Relaxed surfaces of GaCo4Fe (P3m1)

Miller indices refer to the conventional cell with roughly a = 4.0 Å, c = 4.9 Å. A slab's termination, or an adsorbate's site, needn't be the most stable one. Unless it was free, the lattice is the bulk crystal's, which may come from another functional.

A (21-30) slab (32 Co, 8 Fe and 8 Ga atoms, net moment 78.9 μB), relaxed in r2SCAN with the first 20 atoms held:
48
Lattice="4.9212 0 0 0 10.6229 0 0 0 24.2159" pbc="T T F"
Co 0.857 5.311 10.137
Co 3.287 5.311 10.137
Fe 1.612 3.035 10.575
Co 4.055 3.035 10.575
Ga 0.013 0.759 11.013
Co 2.479 0.759 11.013
Co 0.857 9.105 11.451
Co 3.287 9.105 11.451
Fe 1.612 6.829 11.889
Co 4.055 6.829 11.889
Ga 0.013 4.553 12.327
Co 2.479 4.553 12.327
Co 0.857 2.276 12.765
Co 3.287 2.276 12.765
Fe 1.612 0 13.203
Co 4.055 0 13.203
Ga 0.013 8.347 13.641
Co 2.479 8.347 13.641
Co 0.857 6.07 14.079
Co 3.287 6.07 14.079
Ga 4.825 10.574 7.085
Co 2.362 10.564 7.272
Co 0.898 8.333 7.567
Co 3.332 8.327 7.601
Fe 1.609 6.064 7.976
Co 4.071 6.09 8.043
Ga 0.032 3.776 8.238
Co 2.502 3.772 8.503
Co 0.916 1.522 8.791
Co 3.36 1.551 8.767
Fe 1.562 9.853 9.3
Co 4.01 9.855 9.317
Ga 0.002 7.6 9.715
Co 2.462 7.576 9.717
Fe 1.62 3.798 14.518
Co 4.069 3.817 14.476
Ga 0.032 1.527 14.898
Co 2.485 1.512 14.925
Co 0.852 9.843 15.448
Co 3.282 9.816 15.481
Fe 1.612 7.572 15.818
Co 4.036 7.594 15.756
Co 2.474 5.265 16.161
Ga 0.006 5.331 16.418
Co 3.372 3.024 16.599
Co 0.917 3.015 16.655
Fe 1.728 0.789 17.025
Co 4.14 0.782 16.996

A (22-41) slab (44 Co, 11 Fe and 11 Ga atoms, net moment 108.9 μB), relaxed in r2SCAN with the first 26 atoms held:
66
Lattice="6.9543 0 0 3.4772 10.0451 0 0 0 24.7829" pbc="T T F"
Fe 8.113 6 10.34
Co 3.477 6.85 10.513
Co 5.795 7.641 10.675
Co 8.113 8.394 10.828
Ga 3.477 9.256 11.004
Co 2.318 0.038 11.173
Fe 4.636 0.777 11.324
Co 6.954 1.626 11.497
Co 2.318 2.418 11.658
Co 4.636 3.17 11.812
Ga 6.954 4.032 11.988
Co 2.318 4.86 12.156
Fe 4.636 5.599 12.307
Co 6.954 6.448 12.48
Co 9.272 7.24 12.642
Co 4.636 7.992 12.795
Ga 6.954 8.854 12.971
Co 9.272 9.682 13.14
Fe 1.159 0.376 13.291
Co 3.477 1.225 13.464
Co 5.795 2.017 13.625
Co 1.159 2.769 13.779
Ga 3.477 3.631 13.955
Co 5.795 4.458 14.123
Fe 8.113 5.198 14.274
Co 3.477 6.047 14.447
Ga 10.368 10.006 7.171
Co 2.188 0.98 7.34
Fe 4.604 1.613 7.463
Co 6.957 2.378 7.682
Co 2.287 3.282 7.836
Ga 6.961 4.831 7.885
Co 4.614 3.929 7.959
Co 2.326 5.688 8.276
Fe 4.65 6.397 8.402
Co 6.996 7.174 8.651
Co 9.281 8.047 8.703
Co 4.639 8.771 8.883
Ga 6.955 9.592 8.903
Co 5.749 0.446 9.248
Fe 1.148 1.166 9.391
Co 3.474 1.983 9.54
Co 5.793 2.838 9.69
Co 8.083 3.572 9.872
Ga 3.457 4.419 10.034
Co 5.792 5.246 10.173
Co 5.803 6.85 14.631
Co 8.09 7.605 14.744
Ga 3.473 8.461 14.912
Co 5.819 9.269 15.092
Fe 8.134 10.02 15.261
Co 6.998 0.846 15.373
Co 2.345 1.673 15.589
Co 4.605 2.381 15.769
Ga 6.873 3.295 16.077
Co 2.29 4.043 16.091
Fe 4.612 4.821 16.216
Co 6.982 5.723 16.315
Co 2.324 6.489 16.499
Co 4.629 7.229 16.64
Co 9.325 8.895 17.033
Ga 6.961 8.071 17.067
Fe 4.687 9.638 17.146
Co 3.559 0.541 17.266
Co 5.917 1.179 17.401
Co 1.314 1.913 17.566

A (21-30) slab (32 Co, 8 Fe and 8 Ga atoms, net moment 79.1 μB), relaxed in r2SCAN with the first 20 atoms held:
48
Lattice="4.9212 0 0 0 10.6229 0 0 0 24.2159" pbc="T T F"
Fe 1.612 3.035 10.137
Co 4.055 3.035 10.137
Ga 0.013 0.759 10.575
Co 2.479 0.759 10.575
Co 0.857 9.105 11.013
Co 3.287 9.105 11.013
Fe 1.612 6.829 11.451
Co 4.055 6.829 11.451
Ga 0.013 4.553 11.889
Co 2.479 4.553 11.889
Co 0.857 2.276 12.327
Co 3.287 2.276 12.327
Fe 1.612 0 12.765
Co 4.055 0 12.765
Ga 0.013 8.347 13.203
Co 2.479 8.347 13.203
Co 0.857 6.07 13.641
Co 3.287 6.07 13.641
Fe 1.612 3.794 14.079
Co 4.055 3.794 14.079
Co 0.813 8.308 7.149
Co 3.244 8.282 7.263
Fe 1.562 6.064 7.559
Co 4.01 6.094 7.607
Ga 4.892 3.756 7.776
Co 2.436 3.783 8.046
Co 0.877 1.531 8.411
Co 3.329 1.543 8.453
Fe 1.645 9.888 8.782
Co 4.097 9.905 8.755
Co 2.438 7.572 9.303
Ga 4.901 7.606 9.299
Co 0.828 5.299 9.697
Co 3.28 5.278 9.686
Ga 0.022 1.524 14.502
Co 2.479 1.512 14.505
Co 0.915 9.867 14.939
Co 3.359 9.865 14.921
Fe 1.549 7.529 15.448
Co 3.998 7.595 15.398
Co 2.467 5.26 15.716
Ga 4.92 5.329 15.968
Co 0.895 3.022 16.227
Co 3.33 3.009 16.204
Co 4.069 0.752 16.627
Fe 1.625 0.788 16.665
Co 2.615 9.149 16.951
Ga 0.142 9.118 17.17

A (02-23) slab (36 Co, 9 Fe and 9 Ga atoms, net moment 88.7 μB), relaxed in r2SCAN with the first 20 atoms held:
54
Lattice="4.0151 0 0 -2.0075 14.3419 0 0 0 24.7135" pbc="T T F"
Fe 0 11.228 10.485
Co 2.008 12.666 10.649
Co 0 14.063 10.857
Co 0 1.091 11.094
Ga 2.008 2.538 11.25
Co 0 3.961 11.431
Fe 2.008 5.321 11.678
Co 0 6.759 11.843
Co 2.008 8.157 12.05
Co 0 9.527 12.287
Ga 2.008 10.974 12.443
Co 0 12.396 12.624
Fe 2.008 13.757 12.871
Co 2.008 0.853 13.036
Co 0 2.251 13.243
Co 2.008 3.621 13.48
Ga 0 5.067 13.636
Co 2.008 6.49 13.817
Fe 0 7.85 14.064
Co 2.008 9.288 14.229
Co 0 1.974 7.174
Co 2.008 3.2 7.443
Ga 2.008 5.953 7.491
Co 0 4.505 7.623
Co 0 7.287 7.954
Fe 2.008 8.72 8.123
Co 0 10.184 8.321
Co 2.008 11.511 8.558
Ga 2.008 14.287 8.698
Co 0 12.822 8.783
Co 2.008 1.386 9.029
Fe 0 2.809 9.306
Co 2.008 4.308 9.508
Co 0 5.653 9.676
Co 2.008 7.004 9.882
Ga 0 8.454 10.063
Co 2.008 9.838 10.253
Co 0 10.682 14.46
Co 2.008 12.031 14.653
Ga 0 13.507 14.804
Co 0 0.604 14.988
Fe 2.008 1.915 15.232
Co 0 3.354 15.406
Co 2.008 4.85 15.73
Co 0 6.131 15.83
Co 0 9.035 16.131
Ga 2.008 7.566 16.172
Fe 2.008 10.391 16.429
Co 0 11.821 16.546
Co 2.008 13.224 16.707
Co 2.008 0.212 16.966
Co 2.008 3.041 17.254
Ga 0 1.569 17.373
Fe 0 4.345 17.491

A (10-10) slab (12 Co, 3 Fe and 3 Ga atoms, net moment 29.7 μB), relaxed in r2SCAN with the first 6 atoms held:
18
Lattice="4.0151 0 0 0 4.9212 0 0 0 23.4125" pbc="T T F"
Ga 2.008 0.013 10.547
Co 2.008 2.479 10.547
Co 0 0.857 11.706
Co 0 3.287 11.706
Fe 2.008 1.612 12.865
Co 2.008 4.055 12.865
Ga 0 4.871 7.114
Co 0 2.417 7.254
Co 2.008 0.906 8.214
Co 2.008 3.354 8.173
Fe 0 1.595 9.416
Co 0 4.037 9.433
Ga 0 0.027 13.978
Co 0 2.482 14.011
Co 2.008 0.865 15.242
Co 2.008 3.305 15.273
Fe 0 1.721 16.231
Co 0 4.121 16.2

A (12-33) slab (44 Co, 11 Fe and 11 Ga atoms, net moment 109.7 μB), relaxed in r2SCAN with the first 24 atoms held:
66
Lattice="6.3513 0 0 1.2691 10.5469 0 0 0 25.2142" pbc="T T F"
Fe 5.056 6.27 10.649
Co 4.472 8.633 10.779
Ga 2.548 0.458 10.965
Co 1.867 2.832 11.173
Co 1.272 5.197 11.311
Co 6.997 7.565 11.474
Fe 6.325 9.938 11.674
Co 4.472 1.755 11.804
Ga 3.818 4.126 11.99
Co 3.136 6.501 12.198
Co 2.541 8.865 12.336
Co 0.646 0.687 12.5
Fe 6.325 3.06 12.7
Co 5.741 5.423 12.83
Ga 5.087 7.795 13.016
Co 4.405 10.17 13.224
Co 2.541 1.987 13.362
Co 1.915 4.355 13.526
Fe 1.243 6.729 13.726
Co 7.01 9.092 13.856
Ga 5.087 0.916 14.042
Co 4.405 3.291 14.25
Co 3.81 5.656 14.388
Co 3.184 8.024 14.551
Co 5.714 9.09 7.265
Co 3.89 0.986 7.393
Co 3.368 3.361 7.51
Ga 0.085 0.039 7.706
Fe 2.622 5.775 7.674
Co 1.838 8.182 7.812
Co 5.612 2.33 8.178
Co 5.101 4.724 8.333
Co 4.515 7.101 8.395
Fe 3.751 9.48 8.566
Co 1.918 1.324 8.719
Ga 1.229 3.705 8.709
Co 6.945 6.083 9.057
Co 6.378 8.376 9.289
Co 4.494 0.176 9.464
Fe 3.792 2.582 9.652
Co 3.164 4.955 9.762
Ga 2.572 7.343 9.947
Co 1.866 9.727 10.154
Co 6.38 1.521 10.272
Co 5.773 3.888 10.465
Fe 2.508 10.401 14.753
Co 0.674 2.2 14.869
Ga 6.334 4.576 15.061
Co 5.672 6.983 15.257
Co 5.094 9.335 15.392
Co 3.16 1.159 15.571
Fe 2.488 3.518 15.747
Co 1.931 5.888 15.854
Ga 1.325 8.258 16.208
Co 5.677 0.085 16.289
Co 5.142 2.407 16.502
Co 4.451 4.804 16.641
Fe 3.774 7.165 16.827
Co 3.259 9.616 16.864
Co 0.567 3.751 17.249
Ga 1.215 1.379 17.269
Co 6.408 6.15 17.324
Co 5.597 8.525 17.437
Fe 3.771 0.379 17.726
Co 3.243 2.773 17.781
Ga 2.451 5.093 18.075

A (10-12) slab (24 Co, 6 Fe and 6 Ga atoms, net moment 60.4 μB), relaxed in r2SCAN with the first 14 atoms held:
36
Lattice="4.0151 0 0 0 8.5195 0 0 0 26.166" pbc="T T F"
Co 2.008 2.392 11.087
Co 0 6.634 11.062
Ga 2.008 0.012 11.737
Co 0 4.275 11.741
Fe 0 1.881 12.372
Co 2.008 6.131 12.358
Co 2.008 3.795 13.07
Co 0 8.073 13.096
Co 2.008 1.436 13.75
Ga 0 5.693 13.746
Co 0 3.293 14.367
Fe 2.008 7.563 14.381
Co 0 0.957 15.079
Co 2.008 5.235 15.104
Co 2.008 8.252 7.251
Ga 2.008 5.739 7.704
Co 0 1.161 7.781
Co 2.008 3.319 8.399
Fe 0 7.446 8.36
Co 2.008 1.047 9.067
Co 0 5.218 9.108
Ga 0 2.837 9.676
Co 2.008 7.102 9.755
Fe 2.008 4.703 10.341
Co 0 0.428 10.359
Ga 2.008 2.866 15.741
Co 0 7.135 15.756
Co 2.008 0.462 16.4
Fe 0 4.725 16.352
Co 0 2.292 17.087
Co 2.008 6.689 17.142
Co 2.008 4.344 17.787
Ga 0 8.464 17.877
Co 0 5.997 18.274
Fe 2.008 2.016 18.352
Co 0 3.672 18.905
